Relaxed point defects in TeCd4Be3Si3O12 (P-43n)

Each is one defect in a periodic cell, named by the atoms that it adds and removes. Nearby atoms may have rearranged, and its site needn't be the most stable one. Unless it was free, the lattice is the bulk crystal's, which may come from another functional.

Cd in place of one Te atom (Be12Cd17O48Si12Te3, charge +1, atomic moments summing to 0.5 μB), loosely relaxed in r2SCAN:
92
Lattice="8.5903 8.5903 0 8.5903 0 -8.5903 0 8.5903 -8.5903" pbc="T T T"
Cd 15.521 15.516 -15.456
Cd 10.501 10.503 -15.285
O 7.391 7.391 -13.414
O 9.781 9.783 -13.411
Be 8.604 6.437 -12.87
Si 6.44 8.606 -12.873
Si 10.734 8.556 -12.886
Be 8.55 10.742 -12.887
Te 12.856 12.853 -12.91
O 9.877 7.292 -12.339
O 7.292 9.884 -12.342
O 11.642 9.124 -11.667
O 9.111 11.653 -11.678
O 8.035 5.556 -11.636
O 5.56 8.029 -11.636
Cd 5.859 5.854 -11.309
Cd 11.277 11.29 -11.258
Si 8.6 4.315 -10.745
Be 4.315 8.597 -10.747
Be 12.881 8.588 -10.746
Si 8.582 12.884 -10.749
Cd 10.165 7.029 -10.159
Cd 7.036 10.167 -10.163
Cd 15.573 10.253 -10.082
Cd 10.251 15.57 -10.081
O 9.876 4.853 -9.883
O 12.337 7.333 -9.861
O 4.859 9.875 -9.884
O 13.363 9.857 -9.872
O 7.331 12.339 -9.858
O 9.861 13.367 -9.875
O 7.368 3.795 -9.817
O 3.794 7.372 -9.816
O 5.549 5.548 -9.143
O 11.617 11.626 -9.105
Be 6.437 4.313 -8.588
Be 10.751 4.316 -8.635
Si 4.314 6.442 -8.583
Si 12.905 6.454 -8.621
Te 8.612 8.607 -8.552
Si 4.317 10.747 -8.63
Si 12.874 10.733 -8.594
Be 6.457 12.896 -8.619
Be 10.734 12.877 -8.595
O 5.56 3.027 -8.089
O 11.69 5.52 -8.071
O 3.031 5.566 -8.085
O 5.529 11.676 -8.066
O 9.807 3.812 -7.381
O 13.43 7.347 -7.357
O 3.81 9.81 -7.381
O 7.347 13.425 -7.356
O 7.294 4.854 -7.309
O 4.848 7.298 -7.304
O 12.362 9.855 -7.319
O 9.858 12.361 -7.319
Cd 7.021 7.031 -6.983
Cd 10.2 10.197 -6.957
Si 8.556 4.317 -6.443
Be 4.316 8.554 -6.437
Be 12.877 8.595 -6.439
Si 8.593 12.881 -6.442
Cd 5.89 2.677 -5.926
Cd 2.677 5.892 -5.924
Cd 11.281 5.897 -5.902
Cd 5.897 11.273 -5.893
O 5.564 0.509 -5.563
O 8.066 3.015 -5.594
O 0.506 5.568 -5.564
O 3.01 8.067 -5.587
O 11.621 8.052 -5.55
O 8.053 11.626 -5.555
O 9.115 5.54 -5.527
O 5.533 9.111 -5.516
O 7.354 7.354 -4.817
O 9.833 9.829 -4.801
Te 4.207 4.201 -4.393
Be 8.595 6.453 -4.27
Si 6.449 8.593 -4.268
Si 10.734 8.573 -4.277
Be 8.575 10.732 -4.276
O 9.86 7.314 -3.724
O 7.311 9.862 -3.728
O 3.054 0.526 -3.04
O 0.527 3.05 -3.038
O 8.006 5.579 -3.002
O 5.581 8.002 -3.006
Cd 5.776 5.773 -2.844
Cd 2.679 2.679 -2.71
Cd 7.661 7.662 -0.961
O 5.629 5.633 -0.587
O 3.017 3.011 -0.531

Cd in place of one Te atom (Be12Cd17O48Si12Te3, charge -1, atomic moments summing to 1.5 μB), loosely relaxed in r2SCAN:
92
Lattice="8.5903 8.5903 0 8.5903 0 -8.5903 0 8.5903 -8.5903" pbc="T T T"
Cd 10.139 10.137 -15.642
Cd 15.637 15.63 -15.644
O 7.313 7.309 -13.415
O 9.871 9.866 -13.413
Be 8.583 6.441 -12.893
Si 6.443 8.578 -12.891
Si 10.741 8.596 -12.89
Be 8.601 10.734 -12.893
Te 12.899 12.888 -12.891
O 9.842 7.339 -12.365
O 7.342 9.835 -12.366
O 8.061 5.562 -11.623
O 5.569 8.057 -11.617
O 11.616 9.116 -11.616
O 9.122 11.611 -11.621
Cd 5.888 5.883 -11.297
Cd 11.294 11.288 -11.294
Si 8.587 4.294 -10.743
Be 4.297 8.58 -10.741
Be 12.888 8.594 -10.741
Si 8.598 12.88 -10.743
Cd 10.189 6.993 -10.196
Cd 6.994 10.183 -10.199
Cd 15.639 10.133 -10.138
Cd 10.138 15.629 -10.139
O 7.324 3.771 -9.865
O 9.847 4.824 -9.851
O 3.777 7.314 -9.868
O 13.409 9.861 -9.868
O 7.337 12.351 -9.851
O 9.862 13.402 -9.866
O 12.358 7.333 -9.846
O 4.826 9.842 -9.847
O 5.564 5.555 -9.127
O 11.622 11.62 -9.125
Be 6.446 4.292 -8.6
Be 10.738 4.292 -8.589
Si 4.299 6.439 -8.602
Si 12.886 6.438 -8.587
Te 8.597 8.583 -8.592
Si 4.299 10.737 -8.588
Si 12.887 10.735 -8.601
Be 6.447 12.882 -8.588
Be 10.739 12.883 -8.6
Cd 8.592 17.177 -8.591
O 5.537 3.051 -8.058
O 3.058 5.533 -8.059
O 11.62 5.556 -8.064
O 5.565 11.619 -8.063
O 9.863 3.775 -7.323
O 7.338 4.826 -7.339
O 4.828 7.334 -7.344
O 13.407 7.312 -7.32
O 12.357 9.84 -7.344
O 3.778 9.862 -7.321
O 9.847 12.35 -7.339
O 7.322 13.401 -7.323
Cd 6.998 6.996 -6.996
Cd 10.188 10.179 -6.996
Si 8.598 4.297 -6.447
Be 4.298 8.595 -6.449
Be 12.887 8.58 -6.449
Si 8.587 12.879 -6.446
Cd 5.901 2.688 -5.9
Cd 2.694 5.897 -5.901
Cd 11.294 5.886 -5.895
Cd 5.89 11.29 -5.892
O 9.122 5.566 -5.568
O 11.616 8.057 -5.573
O 5.57 9.118 -5.572
O 8.062 11.611 -5.566
O 5.529 0.534 -5.532
O 8.056 3.059 -5.536
O 0.538 5.527 -5.536
O 3.065 8.051 -5.533
O 7.344 7.341 -4.828
O 9.842 9.835 -4.828
Te 4.295 4.293 -4.302
Be 8.601 6.442 -4.297
Si 6.444 8.596 -4.299
Si 10.741 8.58 -4.3
Be 8.584 10.733 -4.297
O 9.871 7.311 -3.776
O 7.315 9.864 -3.775
O 3.064 0.535 -3.067
O 0.54 3.056 -3.062
O 8.056 5.527 -3.063
O 5.532 8.049 -3.065
Cd 2.697 2.69 -2.699
Cd 5.899 5.894 -2.698
O 3.06 3.053 -0.542
O 5.536 5.532 -0.541

Cd in place of one Te atom (Be12Cd17O48Si12Te3, charge -3, atomic moments summing to 0.5 μB), loosely relaxed in r2SCAN:
92
Lattice="8.5903 8.5903 0 8.5903 0 -8.5903 0 8.5903 -8.5903" pbc="T T T"
Cd 10.066 10.065 -15.719
Cd 15.632 15.63 -15.683
O 7.287 7.291 -13.455
O 9.849 9.847 -13.445
Be 8.564 6.424 -12.928
Si 6.418 8.559 -12.925
Si 10.71 8.571 -12.937
Be 8.57 10.706 -12.942
Te 12.852 12.85 -12.911
O 9.799 7.332 -12.382
O 7.327 9.796 -12.38
O 8.039 5.545 -11.663
O 5.538 8.029 -11.658
O 11.588 9.084 -11.662
O 9.078 11.58 -11.672
Cd 5.859 5.852 -11.303
Cd 11.249 11.253 -11.282
Si 8.56 4.278 -10.771
Be 4.268 8.559 -10.765
Be 12.86 8.569 -10.777
Si 8.573 12.851 -10.781
Cd 10.188 6.973 -10.226
Cd 6.967 10.185 -10.224
Cd 15.597 10.121 -10.069
Cd 10.108 15.578 -10.041
O 7.267 3.792 -9.919
O 9.801 4.817 -9.856
O 3.782 7.267 -9.913
O 13.318 9.88 -9.919
O 9.884 13.305 -9.927
O 12.315 7.365 -9.812
O 4.813 9.801 -9.85
O 7.368 12.313 -9.82
O 5.54 5.533 -9.13
O 11.578 11.588 -9.108
Be 6.421 4.266 -8.618
Be 10.716 4.255 -8.613
Si 4.27 6.417 -8.619
Si 12.874 6.416 -8.612
Te 8.562 8.551 -8.605
Si 4.26 10.718 -8.613
Si 12.856 10.713 -8.612
Be 6.416 12.874 -8.621
Be 10.71 12.857 -8.618
O 5.496 3.039 -8.063
O 3.042 5.501 -8.066
O 11.612 5.519 -8.095
O 5.527 11.612 -8.097
O 7.332 4.805 -7.376
O 4.804 7.327 -7.376
O 12.329 9.81 -7.357
O 9.813 12.329 -7.357
O 9.864 3.768 -7.32
O 13.37 7.277 -7.314
O 3.765 9.866 -7.325
O 7.283 13.376 -7.318
Cd 6.958 6.957 -6.968
Cd 10.159 10.159 -7.004
Si 8.575 4.258 -6.466
Be 4.252 8.574 -6.47
Be 12.866 8.559 -6.46
Si 8.563 12.869 -6.46
Cd 5.776 2.752 -5.852
Cd 2.756 5.774 -5.852
Cd 11.258 5.866 -5.92
Cd 5.868 11.253 -5.92
O 5.506 0.537 -5.555
O 8.003 3.029 -5.569
O 0.538 5.509 -5.557
O 9.085 5.534 -5.58
O 3.027 8.001 -5.567
O 11.596 8.042 -5.577
O 5.526 9.083 -5.586
O 8.045 11.597 -5.581
O 7.376 7.383 -4.847
O 9.807 9.802 -4.836
Be 8.577 6.415 -4.297
Si 6.411 8.584 -4.305
Si 10.716 8.553 -4.296
Be 8.55 10.713 -4.299
Te 4.469 4.482 -4.116
O 9.876 7.268 -3.785
O 7.257 9.885 -3.809
O 3.05 0.545 -3.088
O 0.54 3.053 -3.088
O 8.033 5.502 -3.077
O 5.506 8.032 -3.081
Cd 2.752 2.757 -2.83
Cd 7.01 7.009 -1.617
O 3.032 3.028 -0.598
O 5.537 5.54 -0.556
Cd 8.59 8.601 -0.054

Cd in place of one Si atom (Be12Cd17O48Si11Te4, charge -2), loosely relaxed in r2SCAN:
92
Lattice="8.5903 8.5903 0 8.5903 0 -8.5903 0 8.5903 -8.5903" pbc="T T T"
Te 8.631 8.588 -17.127
Cd 10.305 10.121 -15.547
Cd 15.69 15.536 -15.522
O 10.035 10.519 -13.474
O 7.473 7.332 -13.37
Be 8.637 10.957 -12.953
Si 6.564 8.59 -12.886
Cd 10.689 8.591 -12.886
Te 12.854 12.842 -12.886
Be 8.642 6.224 -12.82
O 7.465 9.854 -12.402
O 10.042 6.661 -12.302
O 7.902 5.386 -11.652
O 5.632 8.087 -11.642
O 9.022 11.761 -11.594
Cd 5.812 5.895 -11.36
Cd 11.172 11.24 -11.354
O 11.438 9.168 -10.976
Be 4.349 8.625 -10.784
Si 8.554 4.239 -10.71
Si 8.555 12.997 -10.688
Be 12.837 8.655 -10.533
Cd 10.308 7.056 -10.227
Cd 15.668 10.109 -10.186
Cd 7.101 10.233 -10.245
Cd 10.221 15.635 -10.141
O 4.887 9.935 -9.976
O 3.809 7.338 -9.903
O 7.354 3.66 -9.776
O 9.803 4.813 -9.844
O 7.317 12.396 -9.83
O 9.836 13.48 -9.806
O 12.46 7.3 -9.717
O 13.572 9.83 -9.692
O 5.529 5.477 -9.225
O 11.675 11.635 -9.113
Te 8.622 8.603 -8.651
Si 4.335 10.788 -8.701
Be 6.443 4.295 -8.591
Be 10.695 4.295 -8.591
Si 4.331 6.414 -8.644
Be 6.444 12.885 -8.593
Be 10.781 12.886 -8.591
Si 12.925 6.392 -8.481
Si 12.924 10.767 -8.54
O 3.079 5.55 -8.072
O 5.574 11.646 -8.104
O 5.533 3.109 -7.957
O 11.638 5.515 -8.003
O 4.98 7.35 -7.491
O 3.865 9.879 -7.469
O 7.356 4.932 -7.41
O 9.838 12.292 -7.374
O 7.318 13.376 -7.357
O 9.804 3.776 -7.339
O 12.399 9.843 -7.282
O 13.478 7.248 -7.209
Cd 7.078 7.074 -6.996
Cd 10.218 10.133 -7.043
Be 4.245 8.525 -6.651
Si 8.554 4.352 -6.474
Si 8.555 12.776 -6.496
Be 12.94 8.557 -6.4
O 2.848 8.014 -6.202
Cd 5.801 11.221 -5.947
Cd 5.807 2.698 -5.816
Cd 2.587 5.938 -5.826
Cd 11.253 5.852 -5.848
O 0.433 5.423 -5.591
O 9.078 5.61 -5.551
O 5.425 9.074 -5.559
O 8.006 11.505 -5.636
O 5.633 0.502 -5.541
O 7.9 3.206 -5.533
O 11.647 8.039 -5.531
O 9.833 9.824 -4.851
O 7.261 7.348 -4.801
Te 4.255 4.343 -4.289
Be 8.54 6.488 -4.263
Si 6.328 8.591 -4.297
Si 10.74 8.59 -4.296
Be 8.542 10.693 -4.328
O 7.259 9.836 -3.792
O 9.835 7.354 -3.742
O 3.057 0.555 -3.062
O 0.492 2.981 -3.04
O 8.001 5.677 -2.954
O 5.424 8.104 -3.036
Cd 2.671 2.746 -2.748
Cd 5.789 5.951 -2.654
O 3.053 3.08 -0.592
O 5.569 5.53 -0.492

Cd in place of one Si atom (Be12Cd17O48Si11Te4, charge -1, atomic moments summing to 0.9 μB), loosely relaxed in r2SCAN:
92
Lattice="8.5903 8.5903 0 8.5903 0 -8.5903 0 8.5903 -8.5903" pbc="T T T"
Te 8.595 8.593 -17.172
Cd 10.252 10.153 -15.632
Cd 15.675 15.549 -15.531
O 10.105 10.477 -13.499
O 7.526 7.354 -13.38
Si 6.588 8.591 -12.885
Cd 10.732 8.596 -12.885
Be 8.666 10.918 -12.928
Te 12.889 12.871 -12.884
Be 8.674 6.266 -12.844
O 7.513 9.837 -12.389
O 10.126 6.702 -12.287
O 7.977 5.451 -11.636
O 5.654 8.087 -11.642
O 9.065 11.757 -11.611
Cd 5.861 5.9 -11.329
Cd 11.226 11.336 -11.322
O 11.365 9.2 -11.002
Be 4.355 8.617 -10.786
Si 8.569 4.249 -10.717
Si 8.558 12.982 -10.7
Be 12.809 8.633 -10.562
Cd 15.619 10.148 -10.199
Cd 7.084 10.225 -10.235
Cd 10.219 15.632 -10.16
Cd 10.256 7.02 -10.148
O 4.885 9.917 -9.957
O 3.811 7.338 -9.899
O 7.338 3.698 -9.807
O 9.822 4.804 -9.842
O 7.321 12.384 -9.835
O 9.833 13.475 -9.814
O 12.415 7.316 -9.721
O 13.504 9.841 -9.747
O 5.546 5.509 -9.189
O 11.657 11.636 -9.103
Si 4.331 10.776 -8.688
Be 6.444 4.296 -8.592
Be 10.721 4.294 -8.59
Si 4.317 6.42 -8.636
Te 8.6 8.585 -8.594
Be 6.444 12.886 -8.591
Be 10.757 12.885 -8.591
Si 12.92 6.404 -8.495
Si 12.909 10.761 -8.546
O 3.065 5.546 -8.08
O 5.569 11.639 -8.089
O 5.547 3.082 -7.994
O 11.643 5.52 -8.003
O 3.824 9.865 -7.463
O 7.344 4.896 -7.382
O 4.912 7.338 -7.434
O 9.832 12.294 -7.369
O 9.822 3.782 -7.34
O 12.4 9.843 -7.284
O 7.321 13.389 -7.346
O 13.476 7.263 -7.227
Cd 7.03 7.036 -6.989
Cd 10.216 10.135 -7.026
Be 4.216 8.548 -6.62
Si 8.569 4.342 -6.467
Si 8.558 12.79 -6.482
Be 12.945 8.563 -6.398
O 2.769 7.991 -6.182
Cd 5.858 2.687 -5.854
Cd 2.635 5.855 -5.863
Cd 5.804 11.238 -5.927
Cd 11.259 5.864 -5.845
O 0.474 5.425 -5.572
O 9.077 5.606 -5.551
O 8.003 11.521 -5.622
O 5.657 0.499 -5.543
O 7.97 3.146 -5.545
O 11.65 8.048 -5.534
O 5.367 9.086 -5.536
O 7.232 7.346 -4.8
O 9.828 9.827 -4.842
Te 4.283 4.31 -4.294
Be 8.532 6.49 -4.27
Si 6.3 8.589 -4.296
Si 10.739 8.591 -4.297
Be 8.533 10.69 -4.324
O 9.828 7.353 -3.754
O 7.232 9.835 -3.797
O 3.059 0.544 -3.06
O 5.37 8.092 -3.054
O 0.487 2.985 -3.043
O 8.001 5.659 -2.971
Cd 2.669 2.727 -2.747
Cd 5.801 5.938 -2.665
O 3.056 3.073 -0.59
O 5.565 5.538 -0.504

Be in place of one O atom (Be13Cd16O47Si12Te4, charge +2), loosely relaxed in r2SCAN:
92
Lattice="8.5903 8.5903 0 8.5903 0 -8.5903 0 8.5903 -8.5903" pbc="T T T"
Te 8.732 8.762 -17.1
Cd 15.608 15.619 -15.895
Cd 10.224 10.183 -15.047
O 7.462 7.501 -13.49
Be 8.586 8.537 -12.959
Si 10.936 8.633 -13.02
Te 12.874 12.911 -12.965
Be 8.58 6.299 -12.938
Si 6.324 8.597 -12.923
Be 8.274 11.056 -12.756
O 9.72 7.594 -12.437
O 7.567 9.656 -12.421
O 11.652 9.194 -11.689
O 8.079 5.595 -11.643
O 5.567 8.041 -11.64
O 9.093 11.671 -11.634
Cd 5.843 5.805 -11.292
Cd 11.324 11.373 -11.311
Si 8.583 4.295 -10.755
Be 12.911 8.608 -10.758
Be 4.263 8.562 -10.73
Si 8.579 12.93 -10.697
Cd 10.201 6.956 -10.172
Cd 15.612 10.154 -10.172
Cd 10.15 15.647 -10.165
O 7.291 3.771 -9.927
O 3.756 7.28 -9.901
O 12.346 7.331 -9.885
O 13.423 9.844 -9.869
Cd 6.935 10.187 -9.862
O 9.806 4.82 -9.815
O 4.787 9.803 -9.814
O 7.33 12.345 -9.83
O 9.853 13.448 -9.844
O 5.573 5.548 -9.158
O 11.61 11.627 -9.164
Be 6.447 4.292 -8.644
Be 10.716 4.253 -8.554
Si 4.317 6.436 -8.629
Si 12.858 6.451 -8.597
Te 8.668 8.547 -8.567
Si 4.24 10.702 -8.55
Si 12.871 10.741 -8.635
Be 6.41 12.881 -8.577
Be 10.751 12.896 -8.609
O 5.539 3.049 -8.12
O 3.082 5.533 -8.067
O 11.592 5.571 -8.066
O 5.552 11.575 -8.073
O 7.339 4.797 -7.37
O 4.896 7.352 -7.422
O 13.418 7.368 -7.36
O 12.346 9.884 -7.352
O 9.846 3.68 -7.263
O 3.728 9.815 -7.283
O 9.861 12.371 -7.345
O 7.327 13.438 -7.332
Cd 7.024 6.97 -6.986
Cd 10.182 10.204 -6.979
Si 8.573 4.286 -6.45
Be 4.381 8.542 -6.482
Be 12.844 8.614 -6.482
Si 8.591 12.881 -6.464
Cd 5.731 2.818 -5.987
Cd 2.784 5.712 -5.92
Cd 11.247 5.912 -5.896
Cd 5.9 11.277 -5.887
O 0.566 5.536 -5.558
O 11.618 8.068 -5.578
O 5.611 9.118 -5.592
O 8.064 11.625 -5.58
O 5.502 0.617 -5.545
O 7.96 3.061 -5.521
O 9.094 5.527 -5.541
O 3.26 7.839 -5.481
O 7.345 7.328 -4.827
O 9.848 9.845 -4.826
Be 8.586 6.445 -4.284
Si 6.469 8.597 -4.308
Si 10.733 8.582 -4.306
Be 8.594 10.74 -4.307
Te 4.29 4.234 -4.178
O 9.859 7.315 -3.769
O 7.344 9.857 -3.759
O 3.051 0.513 -3.057
O 0.543 3.077 -3.081
O 5.558 8.077 -3.057
O 8.037 5.573 -3.01
Cd 5.878 5.933 -2.695
Cd 2.66 2.644 -2.648
O 3.029 3.037 -0.511
O 5.544 5.564 -0.513

Be in place of one O atom (Be13Cd16O47Si12Te4, charge +4), loosely relaxed in r2SCAN:
92
Lattice="8.5903 8.5903 0 8.5903 0 -8.5903 0 8.5903 -8.5903" pbc="T T T"
Cd 10.21 10.23 -16.091
Cd 15.522 15.571 -15.781
O 7.463 7.417 -13.346
Be 8.269 6.044 -13.007
Te 12.928 12.968 -13.046
Si 6.305 8.582 -12.92
Be 8.265 11.011 -12.771
Si 11.231 8.42 -12.693
Be 8.494 8.337 -12.569
O 7.585 9.599 -12.379
O 9.837 7.807 -12.211
O 5.52 8.053 -11.653
O 11.867 9.413 -11.683
O 9.093 11.61 -11.661
O 7.989 5.549 -11.618
Cd 11.363 11.623 -11.302
Cd 5.74 5.819 -11.223
Si 8.563 4.283 -10.733
Be 4.263 8.602 -10.729
Be 13.029 8.652 -10.654
Si 8.595 12.889 -10.735
Cd 10.246 15.537 -10.256
Cd 15.659 10.207 -10.212
O 9.835 4.828 -9.878
O 3.796 7.324 -9.86
O 12.321 7.392 -9.899
O 4.83 9.865 -9.874
Cd 6.984 10.203 -9.905
O 7.336 12.356 -9.856
O 9.916 13.354 -9.919
O 7.329 3.768 -9.823
Cd 10.145 6.97 -9.828
O 13.543 9.813 -9.757
O 11.648 11.595 -9.163
O 5.597 5.585 -9.085
Te 8.592 17.084 -8.681
Be 6.449 4.298 -8.574
Be 10.728 4.317 -8.611
Si 4.307 6.445 -8.591
Si 12.864 6.486 -8.634
Si 4.297 10.747 -8.61
Si 12.91 10.742 -8.592
Be 6.419 12.907 -8.609
Be 10.769 12.853 -8.626
Te 8.554 8.588 -8.44
O 5.529 3.09 -8.062
O 3.047 5.532 -8.111
O 11.572 5.623 -8.126
O 5.56 11.628 -8.092
O 13.39 7.378 -7.37
O 3.771 9.84 -7.352
O 9.873 12.369 -7.363
O 7.332 13.429 -7.362
O 9.841 3.761 -7.34
O 7.307 4.772 -7.274
O 4.799 7.311 -7.311
O 12.361 9.901 -7.311
Cd 10.215 10.206 -6.95
Cd 6.951 6.922 -6.945
Be 4.352 8.598 -6.501
Be 12.855 8.631 -6.478
Si 8.584 12.843 -6.505
Si 8.589 4.258 -6.428
Cd 2.722 5.722 -5.985
Cd 5.755 2.845 -5.945
Cd 11.226 5.972 -5.928
Cd 5.901 11.246 -5.899
O 5.59 0.593 -5.601
O 8.055 2.936 -5.574
O 0.508 5.503 -5.555
O 3.032 8.044 -5.561
O 5.549 9.101 -5.566
O 8.061 11.6 -5.608
O 9.115 5.479 -5.508
O 11.656 8.102 -5.549
O 7.334 7.312 -4.812
O 9.855 9.863 -4.806
Be 8.598 6.436 -4.293
Si 6.454 8.583 -4.309
Si 10.74 8.599 -4.293
Be 8.579 10.728 -4.318
Te 4.271 4.33 -4.22
O 9.871 7.312 -3.805
O 7.32 9.852 -3.785
O 0.493 3.055 -3.061
O 5.53 8.047 -3.068
O 3.018 0.528 -3.013
O 8.073 5.552 -3.023
Cd 2.654 2.686 -2.735
Cd 5.923 5.904 -2.72
O 2.995 3.012 -0.524
O 5.542 5.593 -0.542

Be in place of one O atom (Be13Cd16O47Si12Te4, charge -2), loosely relaxed in r2SCAN:
92
Lattice="8.5903 8.5903 0 8.5903 0 -8.5903 0 8.5903 -8.5903" pbc="T T T"
Te 8.863 8.841 -16.973
Cd 15.78 15.646 -15.69
Cd 10.407 10.503 -14.627
O 7.508 7.322 -13.432
Be 8.274 11.306 -13.11
Be 8.724 6.265 -12.876
Si 6.594 8.569 -12.947
Si 10.83 8.186 -12.815
Be 9.246 9.53 -12.657
Te 12.621 12.693 -12.678
O 7.625 9.839 -12.566
O 10.243 6.692 -12.328
O 8.71 12.2 -12.013
O 11.94 8.787 -11.796
O 8.018 5.497 -11.654
O 5.752 8.157 -11.617
Cd 5.816 5.848 -11.508
Si 8.584 4.256 -10.762
Be 4.375 8.64 -10.771
Cd 10.454 10.529 -10.826
Si 8.484 13.126 -10.752
Be 13.017 8.543 -10.719
Cd 7.134 10.23 -10.185
Cd 10.092 15.68 -10.151
Cd 10.254 6.961 -10.137
Cd 15.691 10.053 -10.128
O 3.75 7.372 -9.964
O 7.327 3.688 -9.908
O 9.84 4.777 -9.858
O 7.293 12.426 -9.864
O 9.813 13.444 -9.879
O 12.423 7.351 -9.754
O 13.486 9.837 -9.843
O 4.889 9.863 -9.811
O 5.529 5.583 -9.308
O 11.602 11.577 -9.139
Be 6.435 4.37 -8.729
Si 4.296 6.462 -8.722
Si 12.917 10.769 -8.656
Be 10.736 12.872 -8.691
Be 10.723 4.294 -8.556
Te 8.603 8.523 -8.562
Be 6.411 12.863 -8.564
Si 12.904 6.425 -8.512
Si 4.311 10.726 -8.532
O 3.063 5.536 -8.17
O 5.514 3.159 -8.129
O 11.594 5.605 -7.995
O 5.597 11.582 -7.987
O 7.368 5.049 -7.589
O 4.819 7.363 -7.467
O 9.836 12.319 -7.407
O 7.334 13.443 -7.375
O 9.799 3.851 -7.337
O 13.544 7.295 -7.293
O 3.741 9.861 -7.279
O 12.472 9.874 -7.331
Cd 10.25 10.158 -7.081
Cd 6.926 7.108 -6.965
Si 8.495 4.451 -6.595
Be 4.243 8.54 -6.463
Be 12.97 8.543 -6.453
Si 8.563 12.823 -6.515
Cd 5.607 2.689 -5.996
Cd 2.707 5.727 -5.989
O 7.705 3.247 -5.817
Cd 11.253 5.786 -5.778
Cd 5.762 11.318 -5.76
O 5.642 0.507 -5.553
O 0.528 5.449 -5.607
O 9.016 5.602 -5.55
O 3.045 7.854 -5.642
O 11.685 8.036 -5.605
O 8.015 11.566 -5.642
O 5.498 9.077 -5.489
O 9.897 9.856 -4.895
O 7.368 7.409 -4.847
Si 10.818 8.619 -4.352
Be 8.607 10.738 -4.357
Te 4.277 4.271 -4.27
Be 8.581 6.552 -4.265
Si 6.466 8.62 -4.26
O 9.926 7.377 -3.793
O 7.351 9.899 -3.775
O 3.172 0.603 -3.149
O 0.573 3.051 -3.113
O 5.781 8.061 -2.891
O 8.019 5.978 -2.783
Cd 5.808 5.887 -2.659
Cd 2.695 2.712 -2.619
O 3.111 3.092 -0.499
O 5.483 5.469 -0.506

Be in place of one O atom (Be13Cd16O47Si12Te4, charge +3, atomic moments summing to 0.5 μB), loosely relaxed in r2SCAN:
92
Lattice="8.5903 8.5903 0 8.5903 0 -8.5903 0 8.5903 -8.5903" pbc="T T T"
Te 8.713 8.67 -17.127
Cd 15.568 15.601 -15.898
Cd 10.26 10.207 -15.421
O 7.428 7.436 -13.393
Be 8.33 6.12 -13.001
Te 12.892 12.936 -13.043
Si 6.284 8.587 -12.922
Si 11.03 8.668 -12.94
Be 8.267 11.027 -12.755
Be 8.483 8.398 -12.707
O 9.788 7.761 -12.351
O 7.555 9.623 -12.398
O 11.8 9.326 -11.722
O 8.018 5.573 -11.625
O 5.518 8.044 -11.648
O 9.093 11.632 -11.64
Cd 5.762 5.81 -11.25
Cd 11.358 11.508 -11.303
Si 8.566 4.284 -10.745
Be 4.252 8.579 -10.72
Be 12.978 8.633 -10.73
Si 8.59 12.908 -10.712
Cd 15.643 10.16 -10.176
Cd 10.18 15.61 -10.183
Cd 10.198 6.951 -10.093
O 7.31 3.757 -9.872
O 9.814 4.82 -9.851
O 3.773 7.296 -9.871
O 12.344 7.363 -9.907
O 9.884 13.408 -9.876
O 4.808 9.829 -9.841
O 13.483 9.827 -9.817
Cd 6.963 10.191 -9.844
O 7.334 12.35 -9.842
O 11.643 11.627 -9.16
O 5.572 5.543 -9.12
Be 6.447 4.283 -8.606
Be 10.722 4.282 -8.589
Si 4.315 6.436 -8.6
Si 12.857 6.475 -8.625
Si 4.271 10.73 -8.585
Si 12.892 10.736 -8.613
Be 6.413 12.896 -8.598
Be 10.765 12.882 -8.61
Te 8.628 8.55 -8.543
O 5.544 3.051 -8.087
O 3.063 5.542 -8.064
O 11.582 5.598 -8.108
O 5.563 11.603 -8.089
O 4.885 7.337 -7.377
O 13.4 7.377 -7.372
O 9.867 12.364 -7.357
O 7.329 13.432 -7.353
O 9.845 3.732 -7.305
O 7.317 4.778 -7.312
O 3.783 9.831 -7.311
O 12.341 9.886 -7.338
Cd 7.024 6.958 -6.975
Cd 10.183 10.19 -6.973
Be 4.397 8.56 -6.494
Be 12.842 8.622 -6.485
Si 8.584 12.852 -6.495
Si 8.582 4.273 -6.435
Cd 5.749 2.836 -5.963
Cd 2.741 5.729 -5.923
Cd 11.235 5.945 -5.929
Cd 5.893 11.256 -5.894
O 5.535 0.609 -5.58
O 0.517 5.511 -5.555
O 3.159 7.93 -5.556
O 11.636 8.082 -5.557
O 5.592 9.105 -5.567
O 8.058 11.599 -5.608
O 8.031 2.979 -5.549
O 9.104 5.501 -5.517
O 7.358 7.324 -4.823
O 9.849 9.848 -4.819
Be 8.596 6.439 -4.279
Si 6.48 8.589 -4.3
Si 10.733 8.588 -4.294
Be 8.588 10.734 -4.316
Te 4.276 4.272 -4.19
O 9.865 7.312 -3.771
O 7.345 9.857 -3.762
O 0.519 3.078 -3.087
O 3.023 0.52 -3.025
O 8.053 5.559 -3.013
O 5.587 8.062 -3.04
Cd 2.653 2.665 -2.681
Cd 5.891 5.91 -2.72
O 3.018 3.03 -0.513
O 5.549 5.589 -0.527
